Relaxed structures from a DFT study of one Sn atom on free-standing monolayer 1H-TaS2 with one Ta vacancy

They can include metastable forms and reference structures, such as a clean host or a free molecule. Learned potentials proposed many of the starting structures, and made any amorphous part.

A slab (S32SnTa15), relaxed in rev-vdW-DF2:
48
Lattice="13.3021 0 0 -6.6511 11.52 0 0 0 17" pbc="T T F"
S 3.287 2.006 6.327
S -3.255 7.638 6.262
S 6.559 7.67 6.327
S -1.591 10.52 6.263
S 6.695 1.93 6.358
S -1.663 4.781 6.432
S 1.676 4.793 6.403
S 4.996 4.796 6.388
S 8.327 4.757 6.359
S 0.037 7.658 6.416
S 3.339 7.674 6.404
S 1.678 10.569 6.432
S 10.051 1.877 6.487
S 0.016 1.887 6.553
S -5.051 10.597 6.581
S 5.027 10.564 6.556
Ta 3.54 0.111 7.782
Ta 8.326 8.4 7.781
Ta 6.61 0.037 7.922
Ta 5.022 2.859 7.928
Ta 6.686 5.741 7.928
Ta 9.924 5.777 7.922
Ta -1.67 8.643 7.89
Ta -1.565 2.906 8.018
Ta 1.59 2.932 7.996
Ta 8.307 2.883 7.961
Ta 0.024 5.724 7.988
Ta 3.319 5.764 7.951
Ta 1.704 8.636 7.988
Ta 4.909 8.677 7.997
Ta 3.35 11.423 8.018
S -5.155 10.657 8.733
S 3.308 1.88 9.479
S 6.66 1.916 9.517
S 10.012 1.9 9.534
S 5.014 4.785 9.491
S 8.322 4.794 9.516
S -1.721 4.888 9.518
S -3.338 7.722 9.465
S -0.036 7.7 9.49
S 6.678 7.716 9.479
S -1.705 10.55 9.464
S 1.556 10.565 9.518
S 1.71 4.843 9.558
S 3.312 7.618 9.558
S -0.023 2.368 9.887
S 4.588 10.356 9.887
Sn 13.3 0 10.738

A slab (S32SnTa15), relaxed in rev-vdW-DF2:
48
Lattice="13.3021 0 0 -6.6511 11.52 0 0 0 17" pbc="T T F"
S -3.266 7.628 6.017
S -1.587 10.533 6.019
S 6.706 1.918 6.115
S 3.316 1.979 6.072
S 1.69 4.797 6.117
S 5.012 4.786 6.117
S 8.345 4.753 6.118
S 0.033 7.661 6.148
S 3.342 7.657 6.116
S 6.596 7.658 6.073
S -1.666 4.774 6.182
S -5 10.568 6.229
S 1.683 10.574 6.183
S 0.015 1.915 6.268
S 10.054 1.876 6.32
S 4.999 10.55 6.268
Ta 3.5 0.074 7.543
Ta 8.337 8.455 7.543
Ta -1.675 8.644 7.631
Ta 6.621 0.027 7.683
Ta 1.615 2.928 7.697
Ta 5.044 2.873 7.678
Ta 8.271 2.902 7.733
Ta 0.037 5.723 7.713
Ta 6.683 5.714 7.678
Ta 3.332 5.757 7.672
Ta 9.942 5.776 7.683
Ta 1.714 8.625 7.713
Ta 4.922 8.657 7.696
Ta -1.519 2.925 7.791
Ta 3.357 11.374 7.792
S -5.385 10.791 8.293
S 3.312 1.879 9.198
S 5.01 4.787 9.241
S -3.338 7.738 9.213
S -0.025 7.695 9.217
S 6.679 7.712 9.196
S -1.718 10.54 9.211
S 6.651 1.902 9.286
S 10.035 1.886 9.327
S 1.72 4.837 9.272
S 8.332 4.808 9.284
S -1.696 4.905 9.273
S 3.323 7.612 9.272
S 1.555 10.535 9.272
S 0.06 2.336 9.613
S 4.658 10.3 9.612
Sn 11.878 0.821 10.983

A slab (S32SnTa15), relaxed in rev-vdW-DF2:
48
Lattice="13.3021 0 0 -6.6511 11.52 0 0 0 17" pbc="T T F"
S 3.309 1.985 6.049
S -3.247 7.631 5.983
S 6.595 7.654 6.008
S -1.59 10.549 5.966
S 4.89 10.469 6.017
S 6.701 1.922 6.093
S 1.687 4.797 6.087
S 4.995 4.802 6.113
S 8.319 4.767 6.06
S 3.336 7.638 6.102
S 0.037 7.661 6.092
S -4.989 10.553 6.147
S 1.673 10.574 6.127
S 0.009 1.91 6.236
S 10.039 1.881 6.215
S -1.653 4.813 6.165
Ta 3.491 0.058 7.496
Ta 8.322 8.441 7.476
Ta 6.708 5.744 7.647
Ta 9.893 5.771 7.634
Ta -1.654 8.662 7.586
Ta 4.927 8.714 7.639
Ta -0.023 11.517 7.636
Ta -1.587 2.907 7.684
Ta 1.632 2.947 7.674
Ta 5.032 2.886 7.652
Ta 8.304 2.929 7.679
Ta 0.073 5.763 7.67
Ta 3.301 5.757 7.68
Ta 1.707 8.643 7.656
Ta 3.443 11.358 7.713
S -5.403 10.776 8.204
S -3.331 7.748 9.147
S 3.304 1.875 9.162
S 6.672 1.905 9.224
S 10.004 1.904 9.242
S 5.013 4.802 9.214
S -1.68 4.921 9.231
S -0.021 7.709 9.185
S 3.338 7.656 9.225
S 6.679 7.741 9.158
S -1.718 10.554 9.174
S 1.612 10.565 9.205
S 1.69 4.815 9.281
S 8.308 4.819 9.261
S -0.002 1.986 9.388
S 4.816 10.434 9.403
Sn -1.611 3.008 11.034

A slab (S32SnTa15), relaxed in rev-vdW-DF2:
48
Lattice="13.3021 0 0 -6.6511 11.52 0 0 0 17" pbc="T T F"
S 4.985 4.802 6.246
S 3.282 1.895 6.329
S 6.642 1.919 6.253
S 10.005 1.905 6.325
S -1.685 4.795 6.273
S 1.68 4.792 6.268
S 8.31 4.808 6.253
S -3.345 7.673 6.273
S 0 7.679 6.323
S 3.34 7.667 6.267
S 6.651 7.729 6.328
S -1.667 10.58 6.273
S 1.655 10.582 6.271
S 0.002 1.896 6.37
S -5.008 10.57 6.364
S 5.003 10.567 6.36
Ta 6.647 0.003 7.819
Ta -1.565 2.885 7.846
Ta 5 2.906 7.826
Ta 8.277 2.901 7.822
Ta 0.007 5.689 7.838
Ta 6.635 5.737 7.826
Ta 3.335 5.754 7.819
Ta 9.972 5.762 7.819
Ta -1.718 8.672 7.84
Ta 1.727 8.67 7.837
Ta 3.37 11.433 7.843
Ta 1.583 2.898 7.857
Ta -4.938 8.717 7.854
Ta 4.932 8.702 7.853
Ta -3.367 11.438 7.855
S 0.003 7.679 9.343
S 3.295 1.904 9.379
S 6.646 1.916 9.393
S 9.996 1.908 9.363
S -1.7 4.847 9.395
S 1.7 4.849 9.404
S 4.982 4.804 9.404
S 8.315 4.806 9.393
S -3.305 7.628 9.4
S 3.303 7.624 9.402
S 6.649 7.716 9.377
S -1.608 10.569 9.4
S 1.604 10.569 9.393
S -0.003 2.326 9.691
S -4.643 10.361 9.694
S 4.638 10.362 9.686
Sn 13.298 0.004 10.754

A slab (S32SnTa15), relaxed in rev-vdW-DF2:
48
Lattice="13.3021 0 0 -6.6511 11.52 0 0 0 17" pbc="T T F"
S 6.651 1.902 6.933
S -0.006 2.063 6.92
S -1.654 4.833 6.914
S 1.647 4.837 6.92
S 4.975 4.808 6.939
S 8.33 4.809 6.933
S -3.291 7.678 6.916
S 0.002 7.678 6.896
S 3.286 7.675 6.919
S -4.871 10.492 6.917
S -1.644 10.531 6.916
S 1.638 10.536 6.914
S 4.862 10.494 6.919
S 3.301 1.909 6.957
S 9.992 1.912 6.955
S 6.649 7.706 6.957
Sn 13.3 0.001 8.506
Ta 5.035 2.896 8.5
Ta 8.267 2.907 8.5
Ta -1.707 2.986 8.501
Ta 1.696 2.978 8.501
Ta 6.661 5.712 8.5
Ta -3.296 5.783 8.5
Ta -0.012 5.821 8.5
Ta 3.303 5.773 8.5
Ta -4.917 8.559 8.5
Ta -1.602 8.605 8.5
Ta 1.603 8.62 8.5
Ta 4.92 8.563 8.5
Ta -3.22 11.498 8.5
Ta -0.005 11.483 8.5
Ta 3.211 11.506 8.5
S 3.302 1.909 10.044
S 9.991 1.912 10.046
S 6.648 7.706 10.043
S 6.651 1.902 10.067
S -0.006 2.065 10.085
S -1.654 4.834 10.086
S 1.648 4.837 10.081
S 4.975 4.808 10.061
S 8.33 4.809 10.067
S -3.291 7.678 10.084
S 0.003 7.679 10.104
S 3.286 7.675 10.081
S -4.869 10.491 10.086
S -1.644 10.531 10.084
S 1.638 10.536 10.086
S 4.859 10.493 10.084
